Relaxed structures: Immm LiC(011) on P63/mmc BN(0001)

5 cells of LiC(011) on 12 of BN(0001), with [31-1] along [5-4-10]; the film is strained by +2.6% and −1.3% in the plane and +0.8% along its normal. The learned potential PET-MAD placed the film on the substrate, for up to three pairs of terminations. DFT then relaxed up to 6 Å on each side of the interface, with the rest of the substrate held and the rest of the film rigid, and the same atoms of each slab alone.

The interface (72 B, 60 C, 60 Li and 72 N atoms), relaxed in r2SCAN+rVV10:
264
Lattice="-1.2511 6.5011 0 -10.0092 0 0 0 0 53.76" pbc="T T F"
N -8.742 0.723 7.402
N -6.239 0.723 7.402
N -3.737 0.723 7.402
N -1.235 0.723 7.402
B -9.992 1.445 7.403
B -7.49 1.445 7.403
B -4.988 1.445 7.403
B -2.486 1.445 7.403
N -9.993 2.89 7.402
N -7.49 2.89 7.402
N -4.988 2.89 7.402
N -2.486 2.89 7.402
B -8.741 3.612 7.403
B -6.239 3.612 7.403
B -3.737 3.612 7.403
B -1.234 3.612 7.403
N -8.742 5.057 7.402
N -6.239 5.057 7.402
N -3.737 5.057 7.402
N -1.235 5.057 7.402
B -9.992 5.779 7.403
B -7.49 5.779 7.403
B -4.988 5.779 7.403
B -2.486 5.779 7.403
B -8.768 0.713 10.725
B -6.265 0.713 10.725
B -3.763 0.713 10.725
B -1.261 0.713 10.725
N -10.019 1.436 10.725
N -7.517 1.436 10.725
N -5.014 1.436 10.725
N -2.512 1.436 10.725
B -10.019 2.88 10.725
B -7.516 2.88 10.725
B -5.014 2.88 10.725
B -2.512 2.88 10.725
N -8.768 3.603 10.725
N -6.266 3.603 10.725
N -3.763 3.603 10.725
N -1.261 3.603 10.725
B -8.768 5.047 10.725
B -6.265 5.047 10.725
B -3.763 5.047 10.725
B -1.261 5.047 10.725
N -10.019 5.77 10.725
N -7.517 5.77 10.725
N -5.014 5.77 10.725
N -2.512 5.77 10.725
N -8.758 0.722 14.094
N -6.256 0.722 14.094
N -3.753 0.722 14.094
N -1.251 0.722 14.094
B -10.009 1.445 14.094
B -7.507 1.445 14.094
B -5.005 1.445 14.094
B -2.502 1.445 14.094
N -10.009 2.889 14.094
N -7.507 2.889 14.094
N -5.005 2.889 14.094
N -2.502 2.889 14.094
B -8.758 3.612 14.094
B -6.256 3.612 14.094
B -3.753 3.612 14.094
B -1.251 3.612 14.094
N -8.758 5.056 14.094
N -6.256 5.056 14.094
N -3.753 5.056 14.094
N -1.251 5.056 14.094
B -10.009 5.779 14.094
B -7.507 5.779 14.094
B -5.005 5.779 14.094
B -2.502 5.779 14.094
B -8.758 0.722 17.33
B -6.256 0.722 17.33
B -3.753 0.722 17.33
B -1.251 0.722 17.33
N -10.009 1.445 17.33
N -7.507 1.445 17.33
N -5.005 1.445 17.33
N -2.502 1.445 17.33
B -10.009 2.889 17.33
B -7.507 2.889 17.33
B -5.005 2.889 17.33
B -2.502 2.889 17.33
N -8.758 3.612 17.33
N -6.256 3.612 17.33
N -3.753 3.612 17.33
N -1.251 3.612 17.33
B -8.758 5.056 17.33
B -6.256 5.056 17.33
B -3.753 5.056 17.33
B -1.251 5.056 17.33
N -10.009 5.779 17.33
N -7.507 5.779 17.33
N -5.005 5.779 17.33
N -2.502 5.779 17.33
N -8.733 0.709 20.66
N -6.23 0.71 20.66
N -3.728 0.709 20.658
N -1.227 0.71 20.66
B -9.984 1.431 20.66
B -7.482 1.431 20.659
B -4.979 1.432 20.66
B -2.478 1.432 20.659
N -9.983 2.876 20.659
N -7.482 2.876 20.662
N -4.978 2.877 20.659
N -2.477 2.876 20.659
B -8.732 3.599 20.66
B -6.23 3.598 20.661
B -3.727 3.599 20.658
B -1.225 3.598 20.659
N -8.732 5.043 20.66
N -6.232 5.043 20.661
N -3.729 5.044 20.66
N -1.226 5.043 20.659
B -9.984 5.765 20.66
B -7.482 5.767 20.66
B -4.98 5.765 20.659
B -2.477 5.766 20.66
N -4.972 1.408 23.918
N -1.216 3.578 23.931
B -1.217 5.021 23.948
B -8.725 0.686 24.016
B -6.218 0.686 23.973
B -3.721 0.689 23.969
B -1.218 0.687 23.962
N -9.976 1.407 23.982
N -2.468 1.411 23.967
B -9.977 2.852 23.975
B -7.473 2.858 24.008
B -4.972 2.85 23.968
B -2.465 2.856 23.967
N -8.727 3.58 24.002
N -6.221 3.575 23.959
N -3.719 3.575 24.025
B -8.724 5.025 23.972
B -6.223 5.018 23.969
B -3.72 5.023 24.025
N -9.975 5.744 23.955
N -7.471 5.743 23.967
N -4.974 5.744 24.011
N -2.468 5.744 23.98
N -7.47 1.411 24.055
Li -0.924 0.212 26.907
Li -7.192 1.514 26.853
Li -3.428 2.836 26.883
Li -9.667 4.11 26.902
Li -5.916 5.425 26.903
C -8.626 0.027 27.283
C -4.866 1.339 27.279
C -1.105 2.624 27.285
C -7.364 3.932 27.288
C -3.619 5.231 27.301
C -5.486 0.644 28.116
C -1.73 1.943 28.128
C -7.979 3.236 28.126
C -4.234 4.538 28.142
C -10.486 5.834 28.127
Li -3.197 0.426 28.623
Li -9.442 1.715 28.622
Li -5.698 3.012 28.621
Li -1.939 4.311 28.626
Li -8.197 5.621 28.619
Li -5.632 0.485 30.318
Li -1.878 1.784 30.323
Li -8.133 3.084 30.321
Li -4.382 4.381 30.327
Li -10.635 5.683 30.322
C -3.363 0.228 30.793
C -9.616 1.526 30.792
C -5.863 2.825 30.792
C -2.107 4.128 30.794
C -8.365 5.427 30.793
C -10.179 0.932 31.738
C -6.426 2.233 31.738
C -2.672 3.533 31.738
C -8.928 4.833 31.738
C -5.175 6.133 31.738
Li -7.918 0.611 32.173
Li -4.164 1.911 32.173
Li -10.42 3.212 32.173
Li -6.667 4.512 32.173
Li -2.913 5.812 32.173
Li -0.356 0.705 33.893
Li -6.612 2.005 33.893
Li -2.859 3.305 33.893
Li -9.114 4.606 33.893
Li -5.361 5.906 33.893
C -8.112 0.387 34.333
C -4.358 1.688 34.333
C -0.605 2.988 34.333
C -6.86 4.288 34.333
C -3.107 5.588 34.333
C -4.92 1.197 35.336
C -1.167 2.497 35.336
C -7.422 3.797 35.336
C -3.669 5.098 35.336
C -9.925 6.398 35.336
Li -2.659 0.876 35.772
Li -8.914 2.176 35.772
Li -5.161 3.476 35.772
Li -1.408 4.776 35.772
Li -7.663 6.077 35.772
Li -5.106 0.97 37.492
Li -1.353 2.27 37.492
Li -7.609 3.57 37.492
Li -3.855 4.87 37.492
Li -10.111 6.17 37.492
C -2.853 0.652 37.931
C -9.108 1.952 37.931
C -5.355 3.252 37.931
C -1.601 4.552 37.931
C -7.857 5.853 37.931
C -3.414 0.161 38.934
C -9.67 1.462 38.934
C -5.917 2.762 38.934
C -2.163 4.062 38.934
C -8.419 5.362 38.934
Li -7.409 1.14 39.37
Li -3.655 2.441 39.37
Li -9.911 3.741 39.37
Li -6.158 5.041 39.37
Li -2.404 6.341 39.37
Li -9.856 1.234 41.09
Li -6.103 2.534 41.09
Li -2.35 3.834 41.09
Li -8.605 5.135 41.09
Li -4.852 6.435 41.09
C -7.603 0.916 41.529
C -3.849 2.216 41.529
C -10.105 3.517 41.529
C -6.351 4.817 41.529
C -2.598 6.117 41.529
C -8.167 0.309 42.462
C -4.413 1.609 42.462
C -0.66 2.909 42.462
C -6.916 4.21 42.462
C -3.162 5.51 42.462
Li -5.896 0.05 42.934
Li -2.143 1.351 42.934
Li -8.398 2.651 42.934
Li -4.645 3.951 42.934
Li -10.901 5.251 42.934
Li -8.333 0.128 44.646
Li -4.579 1.428 44.646
Li -0.826 2.729 44.646
Li -7.082 4.029 44.646
Li -3.328 5.329 44.646
C -2.304 1.189 45.129
C -8.56 2.489 45.129
C -4.807 3.789 45.129
C -1.053 5.089 45.129
C -7.309 6.39 45.129
C -2.9 0.511 45.991
C -9.155 1.811 45.991
C -5.402 3.111 45.991
C -1.649 4.411 45.991
C -7.904 5.712 45.991
Li -0.6 0.315 46.364
Li -6.855 1.615 46.364
Li -3.102 2.915 46.364
Li -9.358 4.216 46.364
Li -5.604 5.516 46.364

The strained slab of Immm LiC(011) alone (60 C and 60 Li atoms), relaxed in r2SCAN+rVV10:
120
Lattice="-1.2511 6.5011 0 -10.0092 0 0 0 0 33.6" pbc="T T F"
Li -0.922 0.208 7.059
Li -7.178 1.508 7.059
Li -3.425 2.808 7.059
Li -9.681 4.108 7.059
Li -5.927 5.409 7.059
C -8.625 0.015 7.446
C -4.871 1.315 7.446
C -1.118 2.615 7.446
C -7.374 3.915 7.446
C -3.62 5.215 7.445
C -5.479 0.633 8.3
C -1.725 1.933 8.3
C -7.981 3.233 8.3
C -4.228 4.534 8.3
C -10.483 5.834 8.3
Li -3.193 0.405 8.791
Li -9.449 1.705 8.791
Li -5.695 3.006 8.791
Li -1.942 4.306 8.791
Li -8.198 5.606 8.791
Li -5.633 0.47 10.491
Li -1.88 1.77 10.491
Li -8.136 3.07 10.491
Li -4.382 4.37 10.491
Li -10.638 5.67 10.491
C -3.361 0.212 10.963
C -9.617 1.513 10.963
C -5.863 2.813 10.963
C -2.11 4.113 10.963
C -8.366 5.413 10.963
C -10.182 0.915 11.904
C -6.429 2.215 11.904
C -2.675 3.515 11.904
C -8.931 4.816 11.904
C -5.178 6.116 11.904
Li -7.921 0.594 12.339
Li -4.167 1.894 12.339
Li -10.423 3.194 12.339
Li -6.67 4.494 12.339
Li -2.916 5.794 12.339
Li -0.359 0.687 14.059
Li -6.615 1.988 14.059
Li -2.862 3.288 14.059
Li -9.117 4.588 14.059
Li -5.364 5.888 14.059
C -8.115 0.369 14.499
C -4.361 1.67 14.499
C -0.608 2.97 14.499
C -6.863 4.27 14.499
C -3.11 5.57 14.499
C -4.923 1.179 15.502
C -1.17 2.48 15.502
C -7.425 3.78 15.502
C -3.672 5.08 15.502
C -9.928 6.38 15.502
Li -2.662 0.858 15.938
Li -8.917 2.158 15.938
Li -5.164 3.458 15.938
Li -1.411 4.759 15.938
Li -7.666 6.059 15.938
Li -5.109 0.952 17.658
Li -1.356 2.252 17.658
Li -7.612 3.552 17.658
Li -3.858 4.853 17.658
Li -10.114 6.153 17.658
C -2.856 0.634 18.097
C -9.111 1.934 18.097
C -5.358 3.234 18.097
C -1.604 4.535 18.097
C -7.86 5.835 18.097
C -3.417 0.144 19.1
C -9.673 1.444 19.1
C -5.92 2.744 19.1
C -2.166 4.044 19.1
C -8.422 5.345 19.1
Li -7.412 1.123 19.536
Li -3.658 2.423 19.536
Li -9.914 3.723 19.536
Li -6.161 5.023 19.536
Li -2.407 6.323 19.536
Li -9.859 1.216 21.256
Li -6.106 2.517 21.256
Li -2.353 3.817 21.256
Li -8.608 5.117 21.256
Li -4.855 6.417 21.256
C -7.606 0.898 21.695
C -3.852 2.199 21.695
C -10.108 3.499 21.695
C -6.354 4.799 21.695
C -2.601 6.099 21.695
C -8.17 0.291 22.628
C -4.417 1.591 22.628
C -0.663 2.892 22.628
C -6.919 4.192 22.628
C -3.165 5.492 22.628
Li -5.899 0.033 23.1
Li -2.146 1.333 23.1
Li -8.401 2.633 23.1
Li -4.648 3.933 23.1
Li -10.903 5.234 23.1
Li -8.336 0.11 24.812
Li -4.582 1.411 24.812
Li -0.829 2.711 24.812
Li -7.085 4.011 24.812
Li -3.331 5.311 24.812
C -2.307 1.171 25.295
C -8.563 2.471 25.295
C -4.81 3.771 25.295
C -1.056 5.072 25.295
C -7.312 6.372 25.295
C -2.903 0.493 26.157
C -9.158 1.793 26.157
C -5.405 3.093 26.157
C -1.652 4.394 26.157
C -7.907 5.694 26.157
Li -0.603 0.297 26.53
Li -6.858 1.597 26.53
Li -3.105 2.898 26.53
Li -9.361 4.198 26.53
Li -5.607 5.498 26.53
